Relaxed structures from a DFT study of these cases:
- a single Cu adatom on bare GaN(10-10)
- a 2-atom Cu cluster on bare GaN(10-10)
- a 3-atom Cu cluster on bare GaN(10-10)
- a 4-atom Cu cluster on bare GaN(10-10)
- a 5-atom Cu cluster on bare GaN(10-10)
- a 6-atom Cu cluster on bare GaN(10-10)

They can include metastable forms and reference structures, such as a clean host or a free molecule. Learned potentials proposed many of the starting structures, and made any amorphous part.

A slab (Cu2Ga48N48), relaxed in rev-vdW-DF2 with the first 48 atoms held:
98
Lattice="10.8451 0 0 -4.9375 9.0948 0 0 0 27.6" pbc="T T F"
N 8.517 0.959 2
N 0.464 2.475 2
N 3.256 3.991 2
N 6.048 5.507 2
N -2.005 7.022 2
N 0.787 8.538 2
Ga 1.319 0.9 2.248
Ga 4.111 2.416 2.248
Ga 6.903 3.932 2.248
Ga -1.15 5.448 2.248
Ga 1.642 6.964 2.248
Ga 4.434 8.479 2.248
Ga 6.825 0.746 2.797
Ga -1.228 2.262 2.797
Ga 1.564 3.778 2.797
Ga 4.356 5.293 2.797
Ga -3.697 6.809 2.797
Ga -0.904 8.325 2.797
N 3.105 0.939 2.882
N 5.898 2.455 2.882
N -2.156 3.97 2.882
N 0.637 5.486 2.882
N 3.429 7.002 2.882
N -4.624 8.518 2.882
N 7.118 0.207 4.729
N -0.935 1.723 4.729
N 1.857 3.238 4.729
N 4.649 4.754 4.729
N -3.404 6.27 4.729
N -0.612 7.786 4.729
Ga -0.011 0.02 4.779
Ga 2.781 1.536 4.779
Ga 5.573 3.052 4.779
Ga -2.48 4.567 4.779
Ga 0.312 6.083 4.779
Ga 3.105 7.599 4.779
N 1.699 0.199 5.649
Ga 8.215 1.514 5.622
N 4.491 1.715 5.649
Ga 0.162 3.03 5.622
N 7.284 3.231 5.649
Ga 2.955 4.546 5.622
N -0.77 4.747 5.649
Ga 5.747 6.062 5.622
N 2.023 6.263 5.649
Ga -2.306 7.578 5.622
N 4.815 7.778 5.649
Ga 0.486 9.093 5.622
Ga 1.401 0.75 7.533
N 8.519 0.958 7.497
Ga 4.186 2.273 7.529
N 0.469 2.475 7.5
Ga 6.979 3.793 7.521
N 3.264 3.998 7.501
Ga -1.072 5.306 7.53
N 6.048 5.507 7.493
Ga 1.723 6.813 7.532
N -2.016 7.019 7.503
Ga 4.516 8.33 7.529
N 0.785 8.534 7.499
Ga 6.814 0.764 8.387
Ga -1.236 2.282 8.388
N 5.894 2.478 8.446
Ga 1.558 3.807 8.394
N 8.671 3.987 8.449
Ga 4.355 5.333 8.419
Ga 7.114 6.83 8.422
N 3.411 7.034 8.444
Ga -0.925 8.347 8.392
N -4.641 8.549 8.446
N 3.095 0.967 8.454
N 0.618 5.51 8.452
N 7.131 0.176 10.303
N -0.915 1.696 10.304
Ga 5.554 3.019 10.347
N 1.876 3.213 10.311
N 4.675 4.748 10.292
N 7.43 6.245 10.301
N -0.596 7.756 10.306
Ga 2.796 1.496 10.405
Ga -2.443 4.567 10.353
Ga 0.339 6.047 10.403
Ga 3.151 7.548 10.392
Ga 5.915 9.049 10.395
Ga 5.345 0.133 10.97
Ga 8.171 1.598 10.992
Ga 0.094 3.172 10.971
Ga 2.903 4.686 10.979
Ga -2.39 7.702 10.966
N 1.696 0.2 11.231
N 4.494 1.725 11.235
N 7.291 3.216 11.238
N -0.779 4.752 11.236
N 2.025 6.267 11.229
N 4.809 7.789 11.235
Ga 5.704 6.134 11.279
Cu 6.695 4.242 12.717
Cu 5.639 6.016 13.689

A slab (Cu3Ga48N48, net moment 1 μB), relaxed in r2SCAN+rVV10 with the first 48 atoms held:
99
Lattice="10.8451 0 0 -4.9375 9.0948 0 0 0 27.6" pbc="T T F"
N 8.517 0.959 2
N 0.464 2.475 2
N 3.256 3.991 2
N 6.048 5.507 2
N -2.005 7.022 2
N 0.787 8.538 2
Ga 1.319 0.9 2.248
Ga 4.111 2.416 2.248
Ga 6.903 3.932 2.248
Ga -1.15 5.448 2.248
Ga 1.642 6.964 2.248
Ga 4.434 8.479 2.248
Ga 6.825 0.746 2.797
Ga -1.228 2.262 2.797
Ga 1.564 3.778 2.797
Ga 4.356 5.293 2.797
Ga -3.697 6.809 2.797
Ga -0.904 8.325 2.797
N 3.105 0.939 2.882
N 5.898 2.455 2.882
N -2.156 3.97 2.882
N 0.637 5.486 2.882
N 3.429 7.002 2.882
N -4.624 8.518 2.882
N 7.118 0.207 4.729
N -0.935 1.723 4.729
N 1.857 3.238 4.729
N 4.649 4.754 4.729
N -3.404 6.27 4.729
N -0.612 7.786 4.729
Ga -0.011 0.02 4.779
Ga 2.781 1.536 4.779
Ga 5.573 3.052 4.779
Ga -2.48 4.567 4.779
Ga 0.312 6.083 4.779
Ga 3.105 7.599 4.779
N 1.699 0.199 5.649
Ga 8.215 1.514 5.622
N 4.491 1.715 5.649
Ga 0.162 3.03 5.622
N 7.284 3.231 5.649
Ga 2.955 4.546 5.622
N -0.77 4.747 5.649
Ga 5.747 6.062 5.622
N 2.023 6.263 5.649
Ga -2.306 7.578 5.622
N 4.815 7.778 5.649
Ga 0.486 9.093 5.622
Ga 1.386 0.762 7.507
N 8.521 0.959 7.475
Ga 4.183 2.272 7.496
N 0.453 2.474 7.489
Ga 6.986 3.792 7.498
N 3.253 3.987 7.482
Ga -1.07 5.302 7.505
N 6.048 5.505 7.482
Ga 1.719 6.827 7.507
N -2.002 7.022 7.484
Ga 4.514 8.341 7.509
N 0.793 8.546 7.484
Ga 4.331 5.335 8.344
Ga -0.913 8.354 8.35
Ga 6.84 0.772 8.384
N 3.093 0.965 8.406
Ga 9.584 2.273 8.4
N 5.884 2.47 8.38
Ga 1.539 3.811 8.352
N 8.674 3.993 8.395
N 0.621 5.517 8.402
Ga -3.717 6.848 8.351
N 3.413 7.033 8.397
N -4.637 8.548 8.407
N 7.147 0.203 10.248
Ga 5.608 3.032 10.233
N 4.658 4.719 10.23
N -3.382 6.245 10.244
Ga 2.751 1.496 10.3
N 9.902 1.697 10.267
N 1.867 3.216 10.257
Ga -2.432 4.546 10.292
Ga 0.334 6.046 10.335
Ga 3.122 7.58 10.334
N -0.601 7.761 10.257
Ga 5.897 9.094 10.348
Ga 5.398 0.091 10.899
Ga 0.071 3.157 10.893
Ga 2.881 4.69 10.896
Ga 5.678 6.184 10.889
Ga -2.389 7.722 10.884
N 1.693 0.202 11.146
N 4.482 1.702 11.093
N 7.293 3.243 11.06
N -0.767 4.749 11.138
N 2.025 6.267 11.128
N 4.821 7.757 11.116
Ga 8.211 1.53 11.294
Cu 4.784 2.138 12.882
Cu 6.929 3.088 12.905
Cu 5.67 2.944 14.821

A slab (Cu3Ga48N48, net moment 1 μB), relaxed in r2SCAN+rVV10 with the first 48 atoms held:
99
Lattice="10.8451 0 0 -4.9375 9.0948 0 0 0 27.6" pbc="T T F"
N 8.517 0.959 2
N 0.464 2.475 2
N 3.256 3.991 2
N 6.048 5.507 2
N -2.005 7.022 2
N 0.787 8.538 2
Ga 1.319 0.9 2.248
Ga 4.111 2.416 2.248
Ga 6.903 3.932 2.248
Ga -1.15 5.448 2.248
Ga 1.642 6.964 2.248
Ga 4.434 8.479 2.248
Ga 6.825 0.746 2.797
Ga -1.228 2.262 2.797
Ga 1.564 3.778 2.797
Ga 4.356 5.293 2.797
Ga -3.697 6.809 2.797
Ga -0.904 8.325 2.797
N 3.105 0.939 2.882
N 5.898 2.455 2.882
N -2.156 3.97 2.882
N 0.637 5.486 2.882
N 3.429 7.002 2.882
N -4.624 8.518 2.882
N 7.118 0.207 4.729
N -0.935 1.723 4.729
N 1.857 3.238 4.729
N 4.649 4.754 4.729
N -3.404 6.27 4.729
N -0.612 7.786 4.729
Ga -0.011 0.02 4.779
Ga 2.781 1.536 4.779
Ga 5.573 3.052 4.779
Ga -2.48 4.567 4.779
Ga 0.312 6.083 4.779
Ga 3.105 7.599 4.779
N 1.699 0.199 5.649
Ga 8.215 1.514 5.622
N 4.491 1.715 5.649
Ga 0.162 3.03 5.622
N 7.284 3.231 5.649
Ga 2.955 4.546 5.622
N -0.77 4.747 5.649
Ga 5.747 6.062 5.622
N 2.023 6.263 5.649
Ga -2.306 7.578 5.622
N 4.815 7.778 5.649
Ga 0.486 9.093 5.622
Ga 1.397 0.753 7.505
N 8.507 0.958 7.485
Ga 4.182 2.271 7.496
N 0.465 2.473 7.484
Ga 6.984 3.794 7.495
N 3.258 3.991 7.482
Ga -1.07 5.316 7.507
N 6.052 5.507 7.482
Ga 1.714 6.821 7.509
N -1.999 7.031 7.49
Ga 4.507 8.341 7.508
N 0.785 8.534 7.476
Ga 9.599 2.284 8.348
Ga 4.334 5.341 8.345
Ga 6.796 0.745 8.385
N 3.095 0.963 8.393
N 5.892 2.471 8.376
Ga 1.545 3.817 8.353
N 8.674 3.993 8.405
N 0.618 5.514 8.409
Ga -3.711 6.848 8.355
N 3.409 7.035 8.399
Ga -0.895 8.357 8.402
N 6.203 8.548 8.403
Ga 5.572 3.012 10.222
N 1.868 3.206 10.244
N 4.675 4.728 10.224
N 7.104 0.181 10.254
Ga 2.769 1.482 10.286
N -0.921 1.699 10.258
Ga -2.429 4.572 10.298
N -3.391 6.249 10.259
Ga 3.11 7.573 10.339
N -0.584 7.782 10.271
Ga 5.916 9.073 10.337
Ga 0.331 6.072 10.351
Ga 8.152 1.591 10.892
Ga 0.09 3.179 10.883
Ga 2.898 4.663 10.904
Ga 5.669 6.195 10.911
Ga -2.361 7.724 10.893
N 1.696 0.197 11.14
N 4.473 1.714 11.059
N 7.298 3.231 11.099
N -0.769 4.75 11.146
N 2.039 6.239 11.117
N 4.81 7.775 11.129
Ga 5.41 0.022 11.308
Cu 6.664 3.417 12.846
Cu 4.666 2.191 12.862
Cu 5.333 3.399 14.7

A slab (Cu3Ga48N48, net moment 1 μB), relaxed in r2SCAN+rVV10 with the first 48 atoms held:
99
Lattice="10.8451 0 0 -4.9375 9.0948 0 0 0 27.6" pbc="T T F"
N 8.517 0.959 2
N 0.464 2.475 2
N 3.256 3.991 2
N 6.048 5.507 2
N -2.005 7.022 2
N 0.787 8.538 2
Ga 1.319 0.9 2.248
Ga 4.111 2.416 2.248
Ga 6.903 3.932 2.248
Ga -1.15 5.448 2.248
Ga 1.642 6.964 2.248
Ga 4.434 8.479 2.248
Ga 6.825 0.746 2.797
Ga -1.228 2.262 2.797
Ga 1.564 3.778 2.797
Ga 4.356 5.293 2.797
Ga -3.697 6.809 2.797
Ga -0.904 8.325 2.797
N 3.105 0.939 2.882
N 5.898 2.455 2.882
N -2.156 3.97 2.882
N 0.637 5.486 2.882
N 3.429 7.002 2.882
N -4.624 8.518 2.882
N 7.118 0.207 4.729
N -0.935 1.723 4.729
N 1.857 3.238 4.729
N 4.649 4.754 4.729
N -3.404 6.27 4.729
N -0.612 7.786 4.729
Ga -0.011 0.02 4.779
Ga 2.781 1.536 4.779
Ga 5.573 3.052 4.779
Ga -2.48 4.567 4.779
Ga 0.312 6.083 4.779
Ga 3.105 7.599 4.779
N 1.699 0.199 5.649
Ga 8.215 1.514 5.622
N 4.491 1.715 5.649
Ga 0.162 3.03 5.622
N 7.284 3.231 5.649
Ga 2.955 4.546 5.622
N -0.77 4.747 5.649
Ga 5.747 6.062 5.622
N 2.023 6.263 5.649
Ga -2.306 7.578 5.622
N 4.815 7.778 5.649
Ga 0.486 9.093 5.622
Ga 1.403 0.755 7.507
N 8.513 0.952 7.481
Ga 4.188 2.272 7.512
N 0.472 2.475 7.481
Ga 6.97 3.799 7.494
N 3.268 3.997 7.489
Ga -1.075 5.319 7.494
N 6.049 5.509 7.469
Ga 1.721 6.821 7.512
N -2.008 7.023 7.469
Ga 4.51 8.33 7.507
N 0.776 8.531 7.489
Ga -1.232 2.27 8.338
Ga 6.805 0.764 8.35
N 3.091 0.969 8.41
N 5.897 2.481 8.412
Ga 1.56 3.804 8.35
N -2.158 3.974 8.382
Ga 4.363 5.34 8.384
N 0.614 5.501 8.412
Ga -3.724 6.86 8.367
N 3.411 7.03 8.41
Ga -0.947 8.345 8.384
N -4.648 8.562 8.389
Ga -2.484 4.575 10.208
N -3.399 6.261 10.156
N 7.136 0.177 10.259
Ga 2.794 1.466 10.349
N -0.92 1.696 10.254
Ga 5.546 3.019 10.307
N 1.873 3.207 10.259
N 4.673 4.742 10.255
Ga 0.355 6.089 10.307
Ga 3.157 7.55 10.349
N -0.615 7.759 10.255
Ga -4.905 9.036 10.326
Ga 5.338 0.123 10.882
Ga 8.155 1.62 10.894
Ga 0.108 3.139 10.894
Ga 2.898 4.686 10.882
N 1.703 0.172 11.132
N 4.497 1.709 11.144
N 2.026 6.255 11.144
N 4.836 7.76 11.132
N 7.288 3.231 11.155
N -0.772 4.743 11.155
Ga 5.747 6.135 11.169
Ga -2.367 7.617 11.17
Cu 6.969 4.485 12.578
Cu -1.65 5.693 12.577
Cu -3.644 6.713 13.207

A slab (Cu3Ga48N48, net moment 1 μB), relaxed in r2SCAN+rVV10 with the first 48 atoms held:
99
Lattice="10.8451 0 0 -4.9375 9.0948 0 0 0 27.6" pbc="T T F"
N 8.517 0.959 2
N 0.464 2.475 2
N 3.256 3.991 2
N 6.048 5.507 2
N -2.005 7.022 2
N 0.787 8.538 2
Ga 1.319 0.9 2.248
Ga 4.111 2.416 2.248
Ga 6.903 3.932 2.248
Ga -1.15 5.448 2.248
Ga 1.642 6.964 2.248
Ga 4.434 8.479 2.248
Ga 6.825 0.746 2.797
Ga -1.228 2.262 2.797
Ga 1.564 3.778 2.797
Ga 4.356 5.293 2.797
Ga -3.697 6.809 2.797
Ga -0.904 8.325 2.797
N 3.105 0.939 2.882
N 5.898 2.455 2.882
N -2.156 3.97 2.882
N 0.637 5.486 2.882
N 3.429 7.002 2.882
N -4.624 8.518 2.882
N 7.118 0.207 4.729
N -0.935 1.723 4.729
N 1.857 3.238 4.729
N 4.649 4.754 4.729
N -3.404 6.27 4.729
N -0.612 7.786 4.729
Ga -0.011 0.02 4.779
Ga 2.781 1.536 4.779
Ga 5.573 3.052 4.779
Ga -2.48 4.567 4.779
Ga 0.312 6.083 4.779
Ga 3.105 7.599 4.779
N 1.699 0.199 5.649
Ga 8.215 1.514 5.622
N 4.491 1.715 5.649
Ga 0.162 3.03 5.622
N 7.284 3.231 5.649
Ga 2.955 4.546 5.622
N -0.77 4.747 5.649
Ga 5.747 6.062 5.622
N 2.023 6.263 5.649
Ga -2.306 7.578 5.622
N 4.815 7.778 5.649
Ga 0.486 9.093 5.622
Ga 1.397 0.765 7.506
N 8.522 0.959 7.482
Ga 4.184 2.274 7.508
N 0.47 2.482 7.486
Ga 6.978 3.794 7.507
N 3.255 3.987 7.475
Ga -1.069 5.303 7.508
N 6.04 5.507 7.483
Ga 1.715 6.818 7.499
N -2.006 7.019 7.484
Ga 4.514 8.339 7.498
N 0.788 8.536 7.482
Ga 6.805 0.787 8.341
Ga -1.24 2.301 8.349
N 3.087 0.963 8.405
N 5.882 2.483 8.396
Ga 1.571 3.811 8.391
N -2.17 4 8.403
Ga 4.329 5.3 8.38
N 0.629 5.513 8.405
Ga 7.127 6.831 8.353
N 3.42 7.022 8.389
Ga -0.926 8.359 8.35
N 6.203 8.54 8.407
N 7.141 0.181 10.236
N 4.64 4.724 10.237
Ga 3.099 7.557 10.248
N -0.601 7.752 10.245
Ga 0.039 0.021 10.302
Ga 2.796 1.517 10.342
N -0.921 1.701 10.255
Ga 5.581 3.027 10.327
N 1.88 3.224 10.256
Ga -2.458 4.533 10.335
Ga 0.315 6.033 10.309
N 7.453 6.246 10.257
Ga 5.352 0.131 10.873
Ga 8.134 1.664 10.878
Ga 0.106 3.175 10.891
Ga 5.686 6.122 10.924
Ga -2.382 7.721 10.885
N 1.701 0.201 11.149
N 4.5 1.704 11.117
N 7.277 3.236 11.127
N -0.77 4.744 11.142
N 2.012 6.268 11.097
N 4.827 7.781 11.088
Ga 2.951 4.541 11.247
Cu 2.494 6.225 12.939
Cu 4.498 7.465 12.9
Cu 3.614 6.756 14.879

A slab (Cu3Ga48N48, net moment 1 μB), relaxed in r2SCAN+rVV10 with the first 48 atoms held:
99
Lattice="10.8451 0 0 -4.9375 9.0948 0 0 0 27.6" pbc="T T F"
N 8.517 0.959 2
N 0.464 2.475 2
N 3.256 3.991 2
N 6.048 5.507 2
N -2.005 7.022 2
N 0.787 8.538 2
Ga 1.319 0.9 2.248
Ga 4.111 2.416 2.248
Ga 6.903 3.932 2.248
Ga -1.15 5.448 2.248
Ga 1.642 6.964 2.248
Ga 4.434 8.479 2.248
Ga 6.825 0.746 2.797
Ga -1.228 2.262 2.797
Ga 1.564 3.778 2.797
Ga 4.356 5.293 2.797
Ga -3.697 6.809 2.797
Ga -0.904 8.325 2.797
N 3.105 0.939 2.882
N 5.898 2.455 2.882
N -2.156 3.97 2.882
N 0.637 5.486 2.882
N 3.429 7.002 2.882
N -4.624 8.518 2.882
N 7.118 0.207 4.729
N -0.935 1.723 4.729
N 1.857 3.238 4.729
N 4.649 4.754 4.729
N -3.404 6.27 4.729
N -0.612 7.786 4.729
Ga -0.011 0.02 4.779
Ga 2.781 1.536 4.779
Ga 5.573 3.052 4.779
Ga -2.48 4.567 4.779
Ga 0.312 6.083 4.779
Ga 3.105 7.599 4.779
N 1.699 0.199 5.649
Ga 8.215 1.514 5.622
N 4.491 1.715 5.649
Ga 0.162 3.03 5.622
N 7.284 3.231 5.649
Ga 2.955 4.546 5.622
N -0.77 4.747 5.649
Ga 5.747 6.062 5.622
N 2.023 6.263 5.649
Ga -2.306 7.578 5.622
N 4.815 7.778 5.649
Ga 0.486 9.093 5.622
Ga 1.389 0.761 7.506
N 8.52 0.958 7.475
Ga 4.185 2.273 7.498
N 0.454 2.473 7.486
Ga 6.986 3.791 7.499
N 3.253 3.987 7.482
Ga -1.072 5.3 7.507
N 6.05 5.505 7.482
Ga 1.717 6.826 7.507
N -2 7.021 7.484
Ga 4.514 8.34 7.508
N 0.792 8.545 7.483
Ga 1.538 3.809 8.35
Ga 4.332 5.333 8.341
Ga 6.835 0.772 8.381
N 3.095 0.965 8.407
Ga 9.585 2.274 8.391
N 5.885 2.473 8.388
N 8.672 3.992 8.404
N 0.62 5.515 8.404
Ga -3.713 6.846 8.35
N 3.413 7.03 8.396
Ga -0.911 8.355 8.353
N -4.636 8.546 8.405
N 7.148 0.197 10.238
Ga 5.611 3.034 10.245
N 4.658 4.721 10.235
N -3.381 6.243 10.245
Ga 2.753 1.494 10.3
N 9.909 1.695 10.257
N 1.867 3.215 10.255
Ga -2.439 4.538 10.307
Ga 0.33 6.045 10.336
Ga 3.122 7.578 10.329
N -0.597 7.762 10.258
Ga 5.905 9.092 10.342
Ga 5.405 0.084 10.924
Ga 0.072 3.156 10.892
Ga 2.875 4.694 10.88
Ga 5.676 6.194 10.874
Ga -2.384 7.719 10.885
N 1.698 0.199 11.149
N 4.482 1.706 11.086
N 7.285 3.242 11.092
N -0.768 4.745 11.142
N 2.022 6.269 11.127
N 4.821 7.765 11.117
Ga 8.221 1.516 11.248
Cu 4.914 1.847 12.896
Cu 7.061 2.819 12.935
Cu 5.966 2.248 14.877

A slab (Cu3Ga48N48, net moment 1 μB), relaxed in PBEsol with the first 48 atoms held:
99
Lattice="10.8451 0 0 -4.9375 9.0948 0 0 0 27.6" pbc="T T F"
N 8.517 0.959 2
N 0.464 2.475 2
N 3.256 3.991 2
N 6.048 5.507 2
N -2.005 7.022 2
N 0.787 8.538 2
Ga 1.319 0.9 2.248
Ga 4.111 2.416 2.248
Ga 6.903 3.932 2.248
Ga -1.15 5.448 2.248
Ga 1.642 6.964 2.248
Ga 4.434 8.479 2.248
Ga 6.825 0.746 2.797
Ga -1.228 2.262 2.797
Ga 1.564 3.778 2.797
Ga 4.356 5.293 2.797
Ga -3.697 6.809 2.797
Ga -0.904 8.325 2.797
N 3.105 0.939 2.882
N 5.898 2.455 2.882
N -2.156 3.97 2.882
N 0.637 5.486 2.882
N 3.429 7.002 2.882
N -4.624 8.518 2.882
N 7.118 0.207 4.729
N -0.935 1.723 4.729
N 1.857 3.238 4.729
N 4.649 4.754 4.729
N -3.404 6.27 4.729
N -0.612 7.786 4.729
Ga -0.011 0.02 4.779
Ga 2.781 1.536 4.779
Ga 5.573 3.052 4.779
Ga -2.48 4.567 4.779
Ga 0.312 6.083 4.779
Ga 3.105 7.599 4.779
N 1.699 0.199 5.649
Ga 8.215 1.514 5.622
N 4.491 1.715 5.649
Ga 0.162 3.03 5.622
N 7.284 3.231 5.649
Ga 2.955 4.546 5.622
N -0.77 4.747 5.649
Ga 5.747 6.062 5.622
N 2.023 6.263 5.649
Ga -2.306 7.578 5.622
N 4.815 7.778 5.649
Ga 0.486 9.093 5.622
Ga 1.403 0.757 7.51
N 8.512 0.953 7.484
Ga 4.189 2.274 7.516
N 0.471 2.476 7.484
Ga 6.971 3.799 7.499
N 3.268 3.999 7.493
Ga -1.075 5.318 7.499
N 6.05 5.51 7.472
Ga 1.719 6.821 7.516
N -2.009 7.023 7.472
Ga 4.509 8.33 7.51
N 0.774 8.532 7.493
Ga -1.232 2.268 8.349
Ga 6.805 0.763 8.36
N 3.091 0.97 8.417
N 5.898 2.482 8.421
Ga 1.561 3.803 8.36
N -2.157 3.974 8.393
Ga 4.364 5.34 8.393
N 0.613 5.501 8.421
Ga -3.724 6.861 8.373
N 3.41 7.03 8.418
Ga -0.947 8.344 8.393
N -4.649 8.563 8.395
Ga -2.484 4.576 10.224
N -3.401 6.264 10.165
N 7.137 0.173 10.27
N -0.919 1.692 10.267
Ga 5.544 3.019 10.318
N 1.875 3.204 10.27
N 4.674 4.744 10.268
Ga 0.356 6.09 10.318
N -0.617 7.759 10.268
Ga -4.904 9.033 10.335
Ga 2.795 1.463 10.358
Ga 3.158 7.548 10.358
Ga 5.335 0.128 10.887
Ga 8.153 1.62 10.906
Ga 0.107 3.14 10.906
Ga 2.894 4.691 10.887
N 1.701 0.174 11.151
N 4.492 1.713 11.166
N 7.284 3.231 11.177
N -0.77 4.747 11.177
Ga 5.749 6.136 11.183
N 2.024 6.261 11.166
Ga -2.37 7.616 11.183
N 4.835 7.763 11.151
Cu 6.979 4.485 12.582
Cu -1.655 5.686 12.581
Cu -3.643 6.711 13.215

A slab (Cu3Ga48N48, net moment 1 μB), relaxed in rev-vdW-DF2 with the first 48 atoms held:
99
Lattice="10.8451 0 0 -4.9375 9.0948 0 0 0 27.6" pbc="T T F"
N 8.517 0.959 2
N 0.464 2.475 2
N 3.256 3.991 2
N 6.048 5.507 2
N -2.005 7.022 2
N 0.787 8.538 2
Ga 1.319 0.9 2.248
Ga 4.111 2.416 2.248
Ga 6.903 3.932 2.248
Ga -1.15 5.448 2.248
Ga 1.642 6.964 2.248
Ga 4.434 8.479 2.248
Ga 6.825 0.746 2.797
Ga -1.228 2.262 2.797
Ga 1.564 3.778 2.797
Ga 4.356 5.293 2.797
Ga -3.697 6.809 2.797
Ga -0.904 8.325 2.797
N 3.105 0.939 2.882
N 5.898 2.455 2.882
N -2.156 3.97 2.882
N 0.637 5.486 2.882
N 3.429 7.002 2.882
N -4.624 8.518 2.882
N 7.118 0.207 4.729
N -0.935 1.723 4.729
N 1.857 3.238 4.729
N 4.649 4.754 4.729
N -3.404 6.27 4.729
N -0.612 7.786 4.729
Ga -0.011 0.02 4.779
Ga 2.781 1.536 4.779
Ga 5.573 3.052 4.779
Ga -2.48 4.567 4.779
Ga 0.312 6.083 4.779
Ga 3.105 7.599 4.779
N 1.699 0.199 5.649
Ga 8.215 1.514 5.622
N 4.491 1.715 5.649
Ga 0.162 3.03 5.622
N 7.284 3.231 5.649
Ga 2.955 4.546 5.622
N -0.77 4.747 5.649
Ga 5.747 6.062 5.622
N 2.023 6.263 5.649
Ga -2.306 7.578 5.622
N 4.815 7.778 5.649
Ga 0.486 9.093 5.622
Ga 1.405 0.752 7.529
N 8.512 0.954 7.498
Ga 4.189 2.27 7.534
N 0.471 2.476 7.498
Ga 6.972 3.796 7.517
N 3.268 3.999 7.507
Ga -1.073 5.316 7.517
N 6.05 5.512 7.489
Ga 1.722 6.818 7.534
N -2.01 7.024 7.489
Ga 4.511 8.326 7.529
N 0.774 8.533 7.507
Ga 6.808 0.76 8.392
Ga -1.231 2.267 8.381
Ga 1.562 3.8 8.392
N -2.159 3.977 8.429
Ga 4.365 5.334 8.427
Ga -3.72 6.852 8.415
Ga -0.944 8.34 8.427
N -4.647 8.56 8.433
N 3.092 0.97 8.455
N 5.896 2.482 8.457
N 0.614 5.503 8.457
N 3.41 7.03 8.455
N -3.4 6.263 10.227
N 7.135 0.172 10.313
N -0.918 1.69 10.308
N 1.877 3.206 10.313
Ga -2.482 4.571 10.277
N 4.678 4.744 10.315
N -0.62 7.756 10.315
Ga 2.797 1.461 10.411
Ga 5.549 3.014 10.368
Ga 0.357 6.083 10.368
Ga 3.158 7.545 10.411
Ga -4.902 9.029 10.386
Ga 5.338 0.117 10.974
Ga 8.162 1.604 10.992
Ga 0.116 3.124 10.992
Ga 2.901 4.682 10.974
N 1.698 0.181 11.227
N 4.494 1.716 11.241
N 7.289 3.23 11.246
N -0.772 4.742 11.246
N 2.021 6.261 11.241
N 4.831 7.769 11.227
Ga 5.75 6.133 11.265
Ga -2.368 7.613 11.266
Cu 6.965 4.465 12.697
Cu -1.631 5.686 12.697
Cu -3.648 6.72 13.338

A slab (Cu3Ga48N48, net moment 0.5 μB), relaxed in PBEsol with the first 48 atoms held:
99
Lattice="10.8451 0 0 -4.9375 9.0948 0 0 0 27.6" pbc="T T F"
N 8.517 0.959 2
N 0.464 2.475 2
N 3.256 3.991 2
N 6.048 5.507 2
N -2.005 7.022 2
N 0.787 8.538 2
Ga 1.319 0.9 2.248
Ga 4.111 2.416 2.248
Ga 6.903 3.932 2.248
Ga -1.15 5.448 2.248
Ga 1.642 6.964 2.248
Ga 4.434 8.479 2.248
Ga 6.825 0.746 2.797
Ga -1.228 2.262 2.797
Ga 1.564 3.778 2.797
Ga 4.356 5.293 2.797
Ga -3.697 6.809 2.797
Ga -0.904 8.325 2.797
N 3.105 0.939 2.882
N 5.898 2.455 2.882
N -2.156 3.97 2.882
N 0.637 5.486 2.882
N 3.429 7.002 2.882
N -4.624 8.518 2.882
N 7.118 0.207 4.729
N -0.935 1.723 4.729
N 1.857 3.238 4.729
N 4.649 4.754 4.729
N -3.404 6.27 4.729
N -0.612 7.786 4.729
Ga -0.011 0.02 4.779
Ga 2.781 1.536 4.779
Ga 5.573 3.052 4.779
Ga -2.48 4.567 4.779
Ga 0.312 6.083 4.779
Ga 3.105 7.599 4.779
N 1.699 0.199 5.649
Ga 8.215 1.514 5.622
N 4.491 1.715 5.649
Ga 0.162 3.03 5.622
N 7.284 3.231 5.649
Ga 2.955 4.546 5.622
N -0.77 4.747 5.649
Ga 5.747 6.062 5.622
N 2.023 6.263 5.649
Ga -2.306 7.578 5.622
N 4.815 7.778 5.649
Ga 0.486 9.093 5.622
Ga 1.396 0.761 7.508
N 8.521 0.959 7.489
Ga 4.185 2.272 7.509
N 0.468 2.479 7.492
Ga 6.981 3.792 7.508
N 3.254 3.988 7.483
Ga -1.069 5.303 7.51
N 6.044 5.507 7.488
Ga 1.715 6.819 7.501
N -2.006 7.019 7.491
Ga 4.514 8.339 7.501
N 0.788 8.536 7.489
Ga 6.805 0.786 8.351
N 3.086 0.965 8.418
Ga -1.242 2.3 8.36
N 5.881 2.484 8.408
Ga 1.564 3.808 8.388
N -2.17 4.002 8.417
Ga 4.335 5.304 8.376
N 0.629 5.515 8.422
Ga 7.129 6.831 8.364
N 3.418 7.023 8.408
Ga -0.925 8.359 8.359
N 6.201 8.54 8.423
N 4.65 4.725 10.248
Ga 0.043 0.023 10.315
N 7.136 0.181 10.258
Ga 2.796 1.51 10.348
N -0.921 1.701 10.271
Ga 5.59 3.022 10.334
N 1.875 3.22 10.271
Ga -2.459 4.531 10.347
Ga 0.303 6.035 10.32
N -3.391 6.245 10.273
Ga 3.102 7.565 10.264
N -0.6 7.756 10.264
Ga 5.342 0.147 10.887
Ga 8.134 1.665 10.898
Ga 0.095 3.18 10.908
Ga -2.385 7.725 10.901
Ga 5.691 6.129 10.95
N 2.007 6.268 11.133
N 4.823 7.792 11.126
N 1.699 0.208 11.18
N 4.49 1.723 11.152
N 7.275 3.24 11.157
Ga 2.943 4.564 11.155
N -0.776 4.753 11.176
Cu 2.513 6.186 12.946
Cu 4.504 7.441 12.921
Cu 3.658 6.639 14.885
